Relaxed structures from a DFT study of one impact of a neutral 5 eV F atom on bare Si(100), with buckled dimers (p(2×2)); incident along the normal, on a line that passes 1.79 Å from Si at the top and 0.84 Å from Si 1.4 Å below the top

They can include metastable forms, forms that only their symmetry keeps from distorting, and reference structures, such as a clean host or a free molecule. Many lattices were held, and may come from another functional. Learned potentials proposed many of the starting structures, and made any amorphous part.

A slab after an impact (1 F, 32 H and 144 Si atoms, net moment 1 μB), relaxed in r2SCAN with the first 64 atoms held:
177
Lattice="10.8715 10.8715 0 -10.8715 10.8715 0 0 0 25.9" pbc="T T F"
H -1.903 3.509 2
H 3.515 3.532 2.007
H -0.791 4.62 2
H 4.622 4.638 2.007
H -4.622 6.233 2.007
H 0.791 6.251 2
H -3.515 7.339 2.007
H 1.903 7.362 2
H -7.338 8.945 2
H 3.533 8.945 2
H -1.92 8.968 2.007
H 8.951 8.968 2.007
H -6.227 10.056 2
H -0.814 10.074 2.007
H 4.644 10.056 2
H 10.057 10.074 2.007
H -10.057 11.669 2.007
H -4.644 11.687 2
H 0.814 11.669 2.007
H 6.227 11.687 2
H -8.951 12.775 2.007
H -3.533 12.798 2
H 1.92 12.775 2.007
H 7.338 12.798 2
H -1.903 14.381 2
H 3.515 14.404 2.007
H -0.791 15.492 2
H 4.621 15.51 2.007
H -4.622 17.105 2.007
H 0.791 17.123 2
H -3.515 18.211 2.007
H 1.903 18.234 2
Si 0 0 2.928
Si -2.718 2.718 2.928
Si 2.718 2.718 2.928
Si -5.436 5.436 2.928
Si 0 5.436 2.928
Si 5.436 5.436 2.928
Si -8.154 8.154 2.928
Si -2.718 8.154 2.928
Si 2.718 8.154 2.928
Si 8.154 8.154 2.928
Si -5.436 10.872 2.928
Si 0 10.872 2.928
Si 5.436 10.872 2.928
Si -2.718 13.589 2.928
Si 2.718 13.589 2.928
Si 0 16.307 2.928
Si -1.359 1.359 4.287
Si -4.077 4.077 4.287
Si 1.359 4.077 4.287
Si -6.795 6.795 4.287
Si -1.359 6.795 4.287
Si 4.077 6.795 4.287
Si -9.513 9.513 4.287
Si -4.077 9.513 4.287
Si 1.359 9.513 4.287
Si 6.795 9.513 4.287
Si -6.795 12.231 4.287
Si -1.359 12.231 4.287
Si 4.077 12.231 4.287
Si -4.077 14.948 4.287
Si 1.359 14.948 4.287
Si -1.359 17.666 4.287
Si -2.711 5.433 5.626
Si -0.005 8.158 5.632
Si -8.156 10.88 5.621
Si 2.711 10.875 5.623
Si -5.422 13.577 5.628
Si 5.441 13.584 5.629
Si -2.722 16.307 5.619
Si -0.006 19.027 5.617
Si -0.002 2.725 5.656
Si 2.726 5.427 5.651
Si -5.437 8.156 5.659
Si 5.427 8.164 5.655
Si -2.713 10.87 5.66
Si 8.15 10.872 5.659
Si -0.003 13.589 5.655
Si 2.722 16.304 5.658
Si -1.38 4.088 7.006
Si -4.048 6.779 6.987
Si 1.344 6.805 6.972
Si -6.811 9.545 6.991
Si -1.353 9.501 7.017
Si 4.06 9.553 6.997
Si -9.496 12.219 6.988
Si -4.084 12.234 7.013
Si 1.363 12.206 6.995
Si 6.787 12.258 7.01
Si -6.767 14.916 6.989
Si 4.103 14.928 7
Si -1.385 14.963 6.989
Si -4.069 17.646 6.977
Si 1.337 17.69 6.981
Si -1.342 20.368 6.99
Si -5.354 5.378 8.342
Si -0.031 5.48 8.336
Si -8.187 8.191 8.323
Si 2.696 8.168 8.311
Si -10.839 10.845 8.338
Si -8.129 13.565 8.342
Si 2.725 13.562 8.338
Si -5.386 16.258 8.339
Si -0.055 16.358 8.331
Si -2.725 19.014 8.321
Si -2.71 2.716 8.382
Si -2.718 8.14 8.372
Si 0.041 10.83 8.376
Si -5.468 10.9 8.373
Si 5.385 10.944 8.367
Si -2.724 13.604 8.366
Si -6.774 6.784 9.515
Si 1.367 4.099 9.588
Si 4.083 6.781 9.562
Si 6.756 9.516 9.591
Si 1.328 14.96 9.575
Si -4.148 9.475 9.675
Si -1.363 12.195 9.659
Si 9.554 12.185 9.674
Si -4.029 4.067 9.837
Si -1.344 6.836 9.783
Si -9.502 9.533 9.776
Si 1.383 9.465 9.788
Si -6.808 12.24 9.802
Si 4.04 12.285 9.835
Si -4.054 14.926 9.805
Si -1.407 17.685 9.769
Si 2.731 16.337 10.801
Si 2.732 5.447 10.889
Si 5.412 8.14 10.882
Si 0.061 2.777 10.986
Si -5.54 8.084 10.981
Si -2.737 10.813 10.989
Si 8.07 10.827 10.986
Si 0.003 13.621 10.976
Si -0.083 19.097 11.122
Si -2.612 5.453 11.204
Si 0.021 8.147 11.222
Si 2.737 10.812 11.175
Si -8.154 10.878 11.206
Si -5.453 13.607 11.195
Si -2.741 16.338 11.206
Si 5.439 13.601 11.258
F -2.581 2.583 11.373
Si 1.38 17.605 12.205
Si -4.096 6.859 12.326
Si 4.068 4.244 12.42
Si 1.391 6.636 12.446
Si 6.617 6.819 12.42
Si 4.234 9.478 12.447
Si 1.169 12.071 12.42
Si 4.013 15.167 12.424
Si 1.249 1.358 12.491
Si -6.867 9.338 12.481
Si -1.351 9.626 12.504
Si 9.493 9.648 12.508
Si -4.109 12.108 12.456
Si -1.31 14.918 12.483
Si -1.066 4.207 12.568
Si 6.659 11.982 12.578
Si 2.068 14.095 12.88
Si -2.196 2.215 13.051
Si 3.438 7.431 13.142
Si 2.033 3.416 13.188
Si 7.435 8.861 13.191
Si -2.052 12.839 13.243
Si -3.346 8.739 13.306
Si -5.025 10.277 13.583
Si 0.672 15.781 13.556
Si -0.569 0.584 13.757
Si 4.996 5.874 13.887
Si -0.462 11.29 13.922
Si 2.423 19.074 13.876
Si 0.575 5.051 13.997
Si 5.803 10.326 13.995
Si 2.873 16.815 14.038
